Relaxed structures: amorphous Hf58Al36Ti6 oxide

A learned potential made each cell by melting and quenching, and DFT then relaxed it at 0 K.

A cell of the glass, with its volume free (Al12Hf20O62Ti2), relaxed in r2SCAN+rVV10:
96
Lattice="10.4163 0 0 0 10.4163 0 0 0 10.4163" pbc="T T T"
O 4.308 3.416 0.063
Hf 2.821 10.311 0.318
Hf 8.853 3.477 0.366
O 6.988 4.492 0.433
Al 8.063 0.009 0.739
O 0.889 6.991 0.728
O 6.434 9.642 0.838
O 2.341 1.839 0.97
O 0.368 3.837 1.111
O 3.471 5.283 1.309
O 8.146 1.708 1.373
Ti 5.159 4.371 1.446
Hf 2.951 7.229 1.418
Al 9.801 7.937 1.421
O 8.479 6.674 1.535
O 9.053 9.478 1.809
O 2.071 9.078 1.875
O 4.09 0.3 2.053
O 4.693 7.82 2.19
O 8.655 4.058 2.536
O 5.051 3.099 2.695
O 6.107 5.581 2.693
Hf 5.605 9.571 2.744
Al 7.852 5.621 2.793
Hf 3.143 1.841 2.923
Al 0.238 3.845 2.888
O 2.075 3.617 3.095
O 0.022 7.801 3.13
Hf 8.035 2.178 3.43
O 6.915 8.201 3.538
O 10.088 2.377 3.665
O 2.707 6.885 3.656
O 6.492 0.641 3.818
Hf 1.619 8.884 3.826
O 1.896 0.595 3.972
Hf 5.101 6.839 4.024
O 0.296 5.087 4.179
Hf 8.785 8.258 4.344
O 8.336 6.216 4.355
O 4.34 4.92 4.572
Hf 2.321 5.027 4.577
O 4.514 8.878 4.566
O 4.052 2.022 4.69
O 8.688 0.823 4.776
Al 5.25 3.368 4.804
O 7.042 3.213 4.9
O 0.023 9.551 4.946
Hf 0.243 1.178 5.241
Al 7.195 0.178 5.402
Al 9.603 5.686 5.432
O 1.663 3.091 5.709
O 5.959 6.718 5.766
O 2.17 8.701 5.823
O 9.955 7.319 5.926
O 7.746 9.036 5.993
Al 3.851 9.023 6.203
Hf 3.182 1.871 6.539
O 1.958 5.472 6.526
O 4.897 3.167 6.592
Al 0.636 8.501 6.665
O 9.466 4.619 6.794
O 4.319 0.186 6.869
O 6.958 0.995 6.893
O 9.699 2.148 6.857
O 1.457 0.883 6.978
Hf 7.669 2.914 7.348
Hf 0.786 3.839 7.426
O 3.97 7.717 7.366
O 9.995 9.629 7.488
Hf 5.762 6.642 7.671
Al 2.697 6.451 7.858
O 6.645 4.678 7.978
Hf 8.21 8.92 8.048
O 7.771 6.991 8.073
O 1.219 7.528 8.129
Al 5.599 0.524 8.16
O 2.945 2.975 8.283
O 4.15 5.561 8.41
O 6.217 9.24 8.389
Hf 10.289 0.927 8.598
Hf 4.901 3.682 8.556
O 6.125 2.129 8.752
O 8.618 2.558 9.058
O 1.593 5.221 9.055
O 0.68 2.766 9.19
Ti 0.274 6.589 9.489
O 8.576 10.415 9.462
O 4.46 0.131 9.568
O 1.149 0.003 9.748
O 9.381 5.199 9.653
O 5.907 7.166 9.876
O 9.255 7.84 9.87
Al 5.306 8.89 9.964
Hf 7.692 6.33 10.072
O 3.576 8.329 10.291
Hf 2.163 3.554 10.384

A cell of the glass, with its volume free (Al12Hf20O62Ti2), relaxed in r2SCAN+rVV10:
96
Lattice="10.4648 0 0 0 10.4648 0 0 0 10.4648" pbc="T T T"
O 5.353 10.062 0.05
O 7.538 1.072 0.235
O 3.469 7.829 0.404
O 9.697 2.615 0.693
Hf 2.737 5.949 0.836
O 9.727 6.476 0.886
O 7.98 8.329 0.867
O 0.204 0.211 1.065
Hf 5.016 3.808 1.268
O 1.805 4.055 1.349
O 6.85 4.306 1.37
Hf 7.828 6.199 1.446
Hf 6.893 9.891 1.409
Hf 9.851 8.596 1.654
Al 4.015 8.805 1.793
O 5.685 8.305 2.019
Al 9.352 1.463 2.06
O 3.88 5.123 2.313
O 3.588 10.381 2.385
O 8.698 10.198 2.532
O 1.176 8.869 2.629
Hf 1.61 0.48 2.729
O 8.87 4.834 2.719
O 1.309 6.143 2.928
O 2.814 2.197 2.995
O 5.415 2.849 2.972
O 6.158 0.218 3.106
O 3.547 7.695 3.094
O 8.101 2.059 3.232
O 9.171 7.402 3.222
O 6.651 5.942 3.276
O 0.101 1.69 3.382
Hf 2.291 4.111 3.396
Hf 7.26 3.872 3.523
Al 10.087 5.701 3.647
Al 1.901 7.643 3.629
Hf 4.541 1.205 3.84
Hf 5.455 7.337 3.836
O 0.494 4.136 4.206
Hf 7.752 0.22 4.511
O 6.89 8.623 4.537
O 1.783 0.085 4.617
Al 10.101 2.623 4.911
O 3.276 5.082 4.933
Al 8.614 7.733 5.054
O 6.274 1.496 5.34
O 8.672 3.741 5.288
O 6.12 4.122 5.295
O 9.634 6.253 5.329
O 1.932 7.79 5.34
O 9.3 9.355 5.28
O 3.867 2.445 5.418
O 4.327 10.198 5.547
O 4.781 7.31 5.705
Al 4.457 4.061 5.799
O 9.01 1.384 5.852
Hf 2.227 9.646 6.251
Hf 7.263 2.888 6.513
O 0.5 2.991 6.489
Hf 2.946 6.431 6.571
O 7.585 7.447 6.587
Hf 5.999 8.781 6.632
Al 4.386 1.199 6.69
O 7.441 10.147 6.739
Hf 9.899 4.939 6.908
Al 9.253 10.283 6.877
O 1.258 5.641 7.128
O 2.665 1.002 7.217
O 7.612 4.779 7.432
O 4.178 4.914 7.358
O 0.533 9.831 7.37
Al 1.566 2.273 7.656
O 5.138 2.548 7.69
O 3.081 8.206 7.651
O 5.062 10.401 7.961
Ti 7.427 6.395 8.229
O 9.372 6.498 8.301
O 7.514 2.258 8.439
O 5.79 7.807 8.405
O 9.17 0.263 8.726
O 2.401 3.365 8.774
Al 4.118 3.796 8.776
O 9.725 3.806 8.822
O 0.63 1.763 9.151
Hf 4.173 8.888 9.228
Hf 5.967 1.223 9.314
Ti 9.02 1.953 9.469
Hf 0.748 10.18 9.452
Al 10.33 6.735 9.731
O 2.661 10.126 9.67
O 1.289 5.704 9.891
O 7.239 6.093 9.99
Hf 0.815 3.654 10.128
O 4.788 2.572 10.154
O 4.088 5.006 10.174
O 0.25 8.388 10.159

A cell of the glass, with its volume free (Al14Hf21O67Ti2), relaxed in r2SCAN+rVV10:
104
Lattice="10.6804 0 0 0 10.6804 0 0 0 10.6804" pbc="T T T"
Hf 4.586 8.722 0.065
O 4.297 6.757 0.311
O 6.556 0.605 0.612
O 4.967 3.164 0.694
O 10.491 3.226 0.759
O 0.507 6.248 0.861
O 0.414 0.433 0.95
O 10.399 8.744 0.982
O 7.649 3.184 1.147
O 2.799 4.387 1.168
Al 9.46 10.324 1.337
O 2.758 1.266 1.37
Hf 7.78 5.233 1.459
Al 9.205 2.729 1.798
Hf 0.832 4.492 1.871
Al 0.816 7.696 1.935
O 5.117 9.189 1.889
O 5.985 5.631 2.039
Hf 3.83 6.05 2.1
O 2.614 7.713 2.225
Hf 3.808 2.698 2.324
O 8.14 9.574 2.322
Hf 6.353 10.624 2.481
O 9.39 1.162 2.608
O 8.142 6.876 2.619
Hf 1.233 0.899 2.711
O 9.318 4.261 2.827
O 1.443 2.94 3.017
O 5.451 1.796 3.13
O 1.543 5.623 3.391
Al 8.847 8.326 3.443
O 4.016 4.388 3.483
O 10.612 7.727 3.492
Al 6.595 6.73 3.56
O 4.816 7.049 3.647
O 1.761 9.885 3.586
Hf 3.553 8.651 3.947
O 4.92 10.227 4.057
O 3.048 1.734 4.196
O 6.967 5.182 4.495
O 9.649 9.639 4.504
O 7.201 0.109 4.554
Ti 8.945 0.704 4.728
Al 4.706 1.227 4.744
O 0.293 1.369 4.748
O 7.288 8.094 4.657
Al 1.464 2.755 4.813
Al 0.694 9.125 4.935
Hf 8.888 4.379 4.969
O 2.066 7.851 5.034
Hf 5.164 4.536 5.054
Hf 0.735 6.283 5.137
O 0.272 4.11 5.239
O 8.277 2.447 5.265
O 9.309 6.302 5.375
Al 6.178 9.472 5.394
O 4.999 2.741 5.809
O 4.615 8.616 5.786
O 4.465 5.872 6.171
O 4.736 0.44 6.416
O 10.596 8.054 6.431
O 1.233 10.123 6.381
O 9.315 0.502 6.544
O 1.879 2.331 6.531
Al 0.452 1.002 6.63
Hf 8.512 7.83 6.693
O 1.607 5.649 6.85
O 8.58 4.243 6.966
O 6.986 9.255 6.997
Hf 3.802 1.995 7.449
Hf 8.475 2.247 7.425
Hf 4.138 9.459 7.582
Al 0.974 8.845 7.73
O 10.463 2.31 7.783
O 3.304 4.01 7.751
Hf 3.448 6.214 7.787
O 2.601 8.148 7.764
Hf 1.179 3.885 7.94
O 7.583 6.414 7.854
O 2.957 0.367 8.287
O 4.916 7.616 8.402
O 7.24 1.082 8.547
O 8.902 8.663 8.491
Al 8.526 4.96 8.653
O 10.308 5.037 8.897
O 0.53 10.207 8.947
O 4.903 2.43 9.035
O 7.907 3.351 9.122
O 5.06 5.215 9.078
Hf 7.294 9.835 9.091
O 0.455 7.763 9.167
O 5.235 9.995 9.204
Ti 6.268 6.629 9.254
O 2.118 2.613 9.439
O 2.172 5.4 9.39
Al 0.64 6.194 9.774
Al 10.099 9.063 9.836
Hf 3.691 3.937 9.923
Hf 1.889 0.545 10.108
Hf 6.548 2.286 10.236
O 7.816 5.689 10.233
O 6.639 8.15 10.24
O 8.84 10.278 10.377
O 2.837 9.583 10.569

A cell of the glass, with its volume free (Al12Hf20O62Ti2), relaxed in r2SCAN+rVV10:
96
Lattice="10.4192 0 0 0 10.4192 0 0 0 10.4192" pbc="T T T"
O 4.793 5.605 0.019
O 4.644 1.558 0.231
O 2.679 3.195 0.164
O 6.987 8.88 0.212
Hf 8.963 8.671 0.448
O 7.478 1.304 0.85
Hf 0.717 2.777 0.911
O 0.897 4.855 0.867
O 7.331 5.173 0.867
O 9.079 3.486 1.06
Hf 9.412 5.554 1.101
Hf 6.112 6.935 1.11
O 1.724 9.094 1.502
O 1.975 1.204 1.559
O 9.507 10.168 1.679
O 8.048 7.341 1.793
Hf 3.737 2.197 1.858
O 10.346 7.338 2.049
O 3.001 6.226 2.06
O 5.277 8.357 2.355
Al 8.272 0.893 2.493
O 5.448 3.118 2.503
Ti 1.685 7.502 2.583
O 0.1 2.205 2.737
Hf 7.267 4.216 2.701
Hf 0.834 0.138 2.861
O 5.983 5.916 2.878
O 2.391 3.558 3.043
O 8.922 5.378 3.14
O 6.763 0.339 3.316
O 4.133 1.036 3.432
Al 8.951 7.165 3.391
O 7.955 2.406 3.518
Al 2.817 5.188 3.529
O 1.414 6.161 3.938
O 9.49 0.259 4.028
O 1.612 8.89 3.967
Hf 5.982 9.057 4.002
Al 1.088 2.842 4.097
O 7.859 8.334 4.219
Hf 5.859 2.111 4.256
O 1.742 1.242 4.497
O 6.495 4.228 4.629
Al 5.581 5.732 4.606
O 3.938 5.227 4.844
O 9.909 7.339 4.922
Al 3.408 0.892 5.113
O 10.196 3.102 5.256
O 5.669 7.389 5.316
O 5.163 0.046 5.425
Hf 8.924 1.546 5.4
O 4.186 2.484 5.637
Al 0.67 6.074 5.586
Al 1.47 8.889 5.743
O 1.709 4.48 5.813
Ti 8.845 8.58 5.923
O 7.082 2.154 5.967
O 7.897 10.153 6.209
O 2.733 10.041 6.25
O 1.62 7.291 6.487
O 0.016 9.537 6.514
Hf 3.579 4.162 6.753
O 9.929 5.427 6.82
O 8.02 7.393 7.04
Hf 6.314 0.699 7.07
Hf 0.441 3.567 7.242
O 5.24 5.407 7.181
O 9.841 1.715 7.3
Hf 5.835 7.385 7.371
O 2.223 2.765 7.72
O 3.891 7.718 7.784
O 5.839 9.343 8.049
O 4.62 1.115 8.136
Hf 3.665 9.758 8.08
Al 2.235 7.152 8.178
O 2.355 5.368 8.341
Hf 8.566 5.708 8.34
Hf 0.44 0.244 8.386
O 1.765 8.914 8.614
O 4.414 3.634 8.659
O 7.233 1.147 8.808
O 7.286 4.046 8.767
O 9.764 4.075 8.939
Al 5.676 4.865 8.943
O 6.66 6.492 9.011
Al 3.437 2.184 9.139
O 2.34 0.678 9.173
O 9.557 9.533 9.222
Hf 8.381 2.568 9.757
O 10.264 1.673 9.884
O 9.352 6.77 9.857
Hf 6.016 0.162 10.138
O 2.257 7.18 10.097
O 4.172 9.358 10.101
Hf 2.797 5.288 10.386
Al 2.49 8.922 10.378

A cell of the glass, with its volume free (Al12Hf20O62Ti2), relaxed in r2SCAN+rVV10:
96
Lattice="10.3957 0 0 0 10.3957 0 0 0 10.3957" pbc="T T T"
Hf 0.807 6.647 0.153
Hf 9.465 0.14 0.44
Al 4.612 2.591 0.43
Hf 7.163 4.207 0.735
Al 7.793 7.263 0.96
O 4.775 9.564 0.973
O 1.666 2.386 1.147
O 1.248 4.948 1.139
O 9.078 4.405 1.209
O 7.614 0.241 1.316
Al 0.136 3.342 1.313
O 5.142 4.225 1.415
O 9.527 1.806 1.529
Hf 3.304 5.197 1.47
O 1.606 7.862 1.502
O 9.513 7.03 1.563
O 4.39 1.88 2.092
Al 6.199 9.842 2.138
O 6.924 8.222 2.159
O 10.207 9.706 2.223
O 7.248 5.798 2.28
Hf 3.292 8.852 2.297
O 4.132 6.818 2.374
O 2.326 0.185 2.544
O 7.209 2.946 2.522
Al 2.642 1.926 2.559
Al 8.18 1.408 2.683
Al 0.189 7.996 2.723
O 3.054 3.829 3.023
Hf 9.115 5.284 3.085
O 0.128 3.745 3.17
Hf 5.406 3.146 3.323
O 4.931 9.118 3.442
O 6.798 0.554 3.507
Hf 5.889 7.134 3.579
O 0.3 6.37 3.738
O 1.864 8.6 3.833
Hf 0.721 0.083 4.048
O 5.392 5.033 4.107
O 9.328 1.319 4.255
O 1.838 1.864 4.25
O 9.842 8.582 4.416
Hf 1.562 3.959 4.585
O 8.38 4.048 4.688
O 7.893 6.564 4.663
O 5.156 1.9 4.888
O 6.794 8.748 5.036
O 2.426 5.796 5.086
Ti 6.125 0.087 5.17
Hf 1.274 7.457 5.346
Al 8.401 8.18 5.279
Al 9.196 2.649 5.436
O 4.784 7.19 5.455
Al 7.643 5.19 5.746
Hf 4.299 5.252 5.808
O 3.216 3.543 5.862
O 0.961 9.84 6.042
O 0.248 3.499 6.066
O 4.453 10.13 6.174
Hf 3.857 1.763 6.488
O 6.174 4.73 6.521
O 7.101 0.48 6.634
O 0.191 6.351 6.68
O 2.501 7.943 6.884
O 8.752 8.473 7.006
O 8.517 2.75 7.091
Hf 4.434 8.359 7.084
O 8.245 5.806 7.31
O 2.288 1.245 7.677
O 5.136 2.449 7.721
O 4.315 5.689 7.892
Ti 9.677 7.099 7.961
O 6.181 7.754 8.008
Hf 1.602 9.676 7.963
Hf 9.91 4.038 8.07
O 1.649 4.096 8.302
Hf 6.442 5.719 8.337
Hf 6.986 2.035 8.394
Hf 7.514 9.4 8.394
O 3.461 9.235 8.75
O 5.899 0.049 8.863
Al 3.012 5.026 8.88
O 0.569 8.073 8.91
O 7.524 4.025 9.032
O 8.457 0.658 9.053
O 9.859 5.746 9.257
Hf 1.84 2.213 9.489
O 0.819 0.319 9.604
O 10.281 2.932 9.653
Al 4.461 10.223 9.794
O 3.648 1.324 10.024
O 8.335 8.474 9.995
O 3.486 3.813 10.081
O 2.771 6.313 10.052
O 6.275 2.425 10.323
O 6.866 6.152 10.256
